Relaxed structures from a DFT study of a free-standing (111) film of 5 cation layers cut from polar orthorhombic (Pca21) Hf0.5Zr0.5O2; polar axis c, Hf and Zr in alternate planes, with 1 H2O taken up on each face and 1 × (H⁺ taken off on the positive face and H⁺ added on the negative face) per 45 Å² cell

They can include metastable forms, forms that only their symmetry keeps from distorting, and reference structures, such as a clean host or a free molecule. Many lattices were held, and may come from another functional. Learned potentials proposed many of the starting structures, and made any amorphous part.

A film (4 H, 10 Hf, 42 O and 10 Zr atoms), relaxed in r2SCAN+rVV10:
66
Lattice="7.1419 0 0 3.5415 6.3552 0 0 0 30.3" pbc="T T F"
H 5.75 5.343 7.013
O 5.747 4.593 7.618
O 0.776 0.343 8.073
O 8.734 5.712 8.119
O 3.687 2.533 8.278
Zr 3.633 4.895 8.752
Hf 5.269 1.286 9.036
Zr 1.862 1.725 9.026
O 6.895 2.592 9.027
Hf 7.205 4.643 9.146
O 3.391 0.299 9.667
O 9.107 3.74 9.808
O 5.067 4.688 10.117
O 6.388 0.038 10.282
O 4.657 2.059 10.931
O 1.611 1.423 11.051
O 7.266 4.622 11.327
Zr 3.505 0.45 11.811
Zr 5.366 3.696 11.914
Hf 8.84 3.364 11.97
Hf 7.197 0.226 12.102
O 3.35 4.499 12.223
O 6.988 2.288 12.603
O 5.48 5.771 12.795
O 5.193 0.21 12.904
O 2.885 2.03 13.149
O 8.2 4.072 13.9
O 5.177 3.434 14.018
O 7.272 0.281 14.336
Zr 7.054 2.461 14.74
Zr 8.938 5.71 14.846
Hf 5.251 5.361 14.937
Hf 3.608 2.252 15.035
O 3.387 0.152 15.069
O 3.387 4.297 15.563
O 5.461 1.438 15.717
O 1.619 2.19 15.826
O 6.467 4.057 16.098
O 4.641 6.056 16.873
O 8.752 5.474 16.968
O 3.68 2.296 17.274
Zr 3.455 4.467 17.686
Zr 1.803 1.376 17.798
Hf 5.249 1.039 17.887
O 6.943 2.156 17.986
Hf 7.189 4.276 17.971
O 6.921 6.306 18.494
O 9.003 3.458 18.64
O 5.201 4.131 18.746
O 10.053 6.082 19.049
O 4.63 1.687 19.822
O 1.631 1.162 19.927
O 7.259 4.375 20.232
Zr 3.435 0.111 20.645
Zr 5.336 3.448 20.666
Hf 7.138 0.002 20.898
Hf 8.749 3.032 20.904
O 3.345 4.138 20.905
O 6.844 2.057 21.391
O 5.321 5.489 21.509
O 8.773 6.182 21.808
O 2.878 1.664 22.031
H 8.657 5.328 22.354
O 8.499 3.862 22.786
H 3.108 1.852 22.941
H 7.728 3.588 23.287

A film (4 H, 10 Hf, 42 O and 10 Zr atoms), relaxed in r2SCAN+rVV10:
66
Lattice="7.1419 0 0 3.5415 6.3552 0 0 0 30.4" pbc="T T F"
H 5.745 5.352 6.975
O 5.741 4.605 7.583
O 0.767 0.354 8.044
O 8.728 5.724 8.085
O 3.679 2.544 8.244
Zr 3.626 4.904 8.717
Hf 5.264 1.297 9.002
Zr 1.855 1.736 8.998
O 6.889 2.605 8.993
Hf 7.199 4.656 9.112
O 3.386 0.312 9.636
O 9.1 3.753 9.776
O 5.062 4.697 10.08
O 6.38 0.051 10.252
O 4.654 2.071 10.897
O 1.604 1.438 11.023
O 7.258 4.635 11.294
Zr 3.503 0.466 11.783
Hf 8.832 3.38 11.943
Zr 5.359 3.711 11.876
Hf 7.184 0.241 12.074
O 3.345 4.513 12.189
O 6.981 2.304 12.574
O 5.471 5.788 12.762
O 5.184 0.226 12.882
O 2.885 2.048 13.117
O 8.188 4.092 13.875
O 5.174 3.45 13.985
O 7.262 0.296 14.312
Zr 7.04 2.475 14.707
Zr 8.928 5.723 14.843
Hf 5.24 5.375 14.895
Hf 3.607 2.275 15.003
O 3.372 0.172 15.052
O 3.389 4.313 15.541
O 5.453 1.459 15.696
O 1.613 2.209 15.775
O 6.452 4.077 16.081
O 4.638 6.065 16.836
O 8.744 5.494 16.947
O 3.669 2.323 17.249
Zr 1.803 1.378 17.715
Zr 3.476 4.491 17.684
Hf 5.234 1.067 17.888
O 6.94 2.173 17.958
Hf 7.12 4.299 17.959
O 6.948 6.331 18.481
O 8.978 3.465 18.609
O 5.183 4.202 18.778
O 10.001 6.096 19.031
O 1.624 1.113 19.802
O 4.605 1.768 19.841
O 7.296 4.428 20.33
Zr 3.404 0.16 20.632
Hf 8.765 2.989 20.667
Hf 7.124 0 20.87
Zr 5.361 3.452 20.876
O 3.193 4.231 20.96
O 6.979 2.067 21.321
O 5.291 5.544 21.481
O 5.213 0.021 21.904
O 2.724 1.726 21.983
H 5.219 0.805 22.482
H 3.46 2.183 22.469
O 4.897 2.917 22.82
H 4.57 3.588 23.425

A film (4 H, 10 Hf, 42 O and 10 Zr atoms), relaxed in r2SCAN+rVV10:
66
Lattice="7.1419 0 0 3.5415 6.3552 0 0 0 30.2" pbc="T T F"
H 5.748 5.354 6.996
O 5.746 4.604 7.602
O 0.776 0.353 8.059
O 8.733 5.725 8.104
O 3.684 2.544 8.262
Zr 3.633 4.905 8.737
Hf 5.268 1.297 9.021
Zr 1.86 1.737 9.013
O 6.895 2.604 9.008
Hf 7.203 4.655 9.131
O 3.39 0.312 9.654
O 9.105 3.753 9.793
O 5.068 4.696 10.1
O 6.389 0.052 10.268
O 4.658 2.071 10.918
O 1.611 1.438 11.039
O 7.264 4.635 11.314
Zr 3.505 0.465 11.799
Zr 5.365 3.709 11.901
Hf 8.838 3.378 11.959
Hf 7.195 0.242 12.09
O 3.35 4.513 12.207
O 6.987 2.303 12.594
O 5.477 5.786 12.782
O 5.192 0.223 12.893
O 2.885 2.045 13.14
O 8.199 4.087 13.892
O 5.176 3.449 14.008
O 7.27 0.297 14.327
Zr 7.053 2.477 14.734
Zr 8.936 5.728 14.838
Hf 5.25 5.376 14.922
Hf 3.605 2.268 15.029
O 3.386 0.168 15.058
O 3.388 4.316 15.553
O 5.459 1.454 15.713
O 1.617 2.208 15.822
O 6.464 4.075 16.091
O 4.644 6.072 16.862
O 8.752 5.488 16.961
O 3.675 2.316 17.267
Zr 3.457 4.491 17.675
Zr 1.807 1.38 17.797
Hf 5.246 1.059 17.891
O 6.943 2.178 17.988
Hf 7.183 4.302 17.963
O 6.934 6.325 18.501
O 9.006 3.473 18.648
O 5.198 4.164 18.735
O 10.047 6.097 19.05
O 4.618 1.735 19.812
O 1.621 1.175 19.911
O 7.255 4.381 20.226
Zr 3.475 0.131 20.684
Zr 5.334 3.483 20.658
Hf 8.746 3.026 20.809
Hf 7.086 0.014 20.922
O 3.333 4.137 20.93
O 6.862 2.111 21.416
O 5.315 5.502 21.512
O 8.75 6.191 21.754
O 2.799 1.689 22.045
H 8.588 4.991 22.511
O 8.505 3.975 22.814
H 3.146 1.965 22.894
H 7.638 3.827 23.204
